Relaxed structures from a DFT study of N on O's site in amorphous In-Ga oxide (In:Ga = 1:2)

They can include metastable forms and reference structures, such as a clean host or a free molecule. Learned potentials proposed many of the starting structures, and made any amorphous part.

A periodic cell (Ga48In24NO107, charge -1), relaxed in HSE06:
180
Lattice="13.0356 0 0 0 13.0356 0 0 0 13.0356" pbc="T T T"
Ga 10.943 0.443 0.118
O 3.872 2.764 0.15
O 1.179 6.381 0.171
O 6.482 4.615 0.281
O 4.306 10.874 0.338
O 6.22 8.77 0.374
O 11.496 2.142 0.498
Ga 0.072 3.087 0.558
O 3.949 5.658 0.712
O 8.848 8.297 0.669
Ga 10.02 9.804 0.738
In 2.832 1.05 0.934
Ga 4.805 4.071 1.014
O 3.361 8.476 0.979
In 5.686 12.164 1.242
In 2.39 10.396 1.263
O 7.213 2.296 1.447
Ga 7.917 4.076 1.391
In 10.356 6.834 1.44
O 0.524 9.389 1.422
O 10.987 12.577 1.713
O 1.534 12.492 1.757
O 1.001 3.94 1.881
Ga 0.956 5.815 1.887
O 10.995 8.758 2.019
In 7.432 9.224 2.043
O 8.996 10.667 1.993
O 9.085 5.327 2.076
In 4.162 7.063 2.24
O 4.373 0.318 2.257
O 12.249 6.162 2.327
O 7.637 12.963 2.494
O 6.12 10.756 2.747
Ga 9.385 12.332 2.672
O 4.777 3.758 2.818
In 12.808 12.788 2.848
Ga 12.517 9.199 2.941
O 2.305 1.787 2.951
O 5.951 6.183 3.019
O 2.331 6.291 3.019
O 12.519 1.779 3.107
Ga 7.708 1.787 3.188
O 2.997 10.678 3.258
O 7.549 3.797 3.41
Ga 0.954 2.982 3.487
O 9.554 1.555 3.595
In 2.817 12.704 3.576
O 4.901 8.396 3.657
O 12.574 10.899 3.731
Ga 4.629 10.14 3.753
O 7.827 8.361 3.881
Ga 8.842 5.181 3.969
Ga 5.926 4.642 4.118
O 10.021 6.718 4.082
In 3.904 2.486 4.214
Ga 11.139 2.542 4.151
O 12.944 8.085 4.347
In 12.04 6.136 4.399
Ga 6.302 7.401 4.438
In 6.903 12.03 4.37
O 12.605 3.902 4.455
O 9.363 12.159 4.52
O 6.911 1.032 4.727
Ga 2.672 5.589 4.699
O 2.237 3.763 4.771
O 10.013 3.974 4.799
O 1.009 12.811 4.806
Ga 9.363 8.217 4.928
O 3.53 0.697 5.231
O 7.365 5.83 5.157
O 4.34 6.005 5.242
O 5.154 11.081 5.228
O 5.39 3.363 5.399
O 10.493 9.588 5.433
Ga 0.399 11.155 5.364
Ga 9.357 0.773 5.511
O 1.158 6.119 5.616
O 11.143 1.355 5.675
O 7.628 10.536 5.657
O 1.586 9.843 5.798
Ga 1.007 8.002 5.928
Ga 9.366 10.95 6.093
O 5.976 8.141 6.202
Ga 1.967 0.768 6.322
O 8.563 2.217 6.441
In 0.401 4.244 6.385
O 11.633 5.618 6.355
O 0.674 2.05 6.623
In 6.484 2.097 6.592
Ga 9.725 3.609 6.616
O 2.911 7.976 6.618
Ga 6.09 10.002 6.58
O 9.051 7.549 6.678
Ga 4.515 7.074 6.873
O 12.409 11.214 6.899
O 9.256 12.586 6.99
Ga 7.524 6.252 7.063
Ga 2.853 9.759 7.182
Ga 12.06 1.561 7.27
O 12.676 8.187 7.265
Ga 11.506 9.62 7.285
O 2.121 12.167 7.27
O 8.943 5.044 7.437
Ga 10.36 6.362 7.399
O 6.179 0.23 7.486
O 5.749 5.774 7.533
O 3.296 1.536 7.574
O 4.521 10.501 7.635
O 11.204 3.189 7.682
In 4.184 12.673 7.737
O 9.773 10.014 7.848
O 7.073 10.226 8.263
O 0.671 4.489 8.354
O 6.359 3.165 8.51
In 7.919 12.609 8.547
O 3.381 4.411 8.64
Ga 8.435 8.942 8.568
O 7.557 7.296 8.706
In 0.638 11.33 8.652
Ga 5.21 4.58 8.831
O 4.55 7.885 8.778
O 2.039 9.713 8.834
O 12.198 0.645 8.852
Ga 3.012 2.602 8.953
O 8.69 1.492 9.247
N 10.991 6.426 9.154
O 12.137 9.89 9.284
In 11.844 4.408 9.36
O 1.829 7.103 9.4
In 12.835 7.702 9.416
Ga 1.816 5.258 9.629
In 5.505 10.559 9.718
Ga 7.675 2.897 9.817
Ga 6.013 7.339 9.782
O 4.276 12.341 9.799
Ga 3.078 8.409 9.878
In 10.484 0.919 10.068
O 1.577 2.586 10.124
O 9.486 12.046 10.162
O 1.437 12.337 10.227
O 9.243 8.738 10.265
O 6.837 12.181 10.299
O 4.152 2.389 10.413
O 5.658 5.576 10.367
O 8.301 4.489 10.506
O 0.1 5.534 10.572
In 9.544 6.609 10.644
In 10.542 10.312 10.567
O 11.059 2.93 10.677
In 0.5 1.001 10.807
O 6.328 8.901 10.754
O 3.82 9.997 10.901
In 5.228 0.703 11.104
O 6.817 2.172 11.316
O 2.651 4.825 11.291
Ga 2.824 11.606 11.272
O 3.726 7.616 11.511
O 12.912 8.105 11.527
O 11.819 0.149 11.575
Ga 2.832 3.011 11.639
Ga 6.986 5.16 11.626
O 7.765 6.834 11.663
Ga 8.122 12.087 11.665
Ga 7.637 8.678 12.141
O 3.435 0.119 12.177
Ga 12.622 6.265 12.167
O 8.536 10.418 12.288
O 1.551 10.618 12.349
Ga 10.672 3.462 12.415
Ga 2.878 6.287 12.413
O 10.762 6.547 12.414
O 9.197 0.499 12.458
O 11.334 10.256 12.523
Ga 4.492 9.1 12.637
Ga 0.067 9.549 12.645
O 1.301 2.051 12.666
O 6.669 13.015 12.706
Ga 7.776 1.704 12.837
O 12.156 4.471 12.865
O 8.966 3.346 12.983
